Relaxed crystal structures

Cu6TaNbSe8 (P-4m2), relaxed in r2SCAN:
{"group": "P-4m2", "cell": {"a": 8.011, "c": 5.664}, "sites": [["Cu", "1a", 0, 0, 0], ["Cu", "1b", 0.5, 0.5, 0], ["Cu", "4i", 0.2497, 0.2497, 0.5], ["Ta", "1c", 0.5, 0.5, 0.5], ["Nb", "1d", 0, 0, 0.5], ["Se", "4j", 0.2494, 0, 0.2506], ["Se", "4k", 0.251, 0.5, 0.2511]]}

Cu3NbTe3S (R3m), relaxed in r2SCAN:
{"group": "R3m", "cell": {"a": 8.178, "c": 10.379}, "sites": [["Cu", "9b", 0.1606, 0.8394, 0], ["Nb", "3a", 0, 0, 0.1699], ["Te", "9b", 0.1763, 0.8237, 0.2529], ["S", "3a", 0, 0, 0.9471]]}
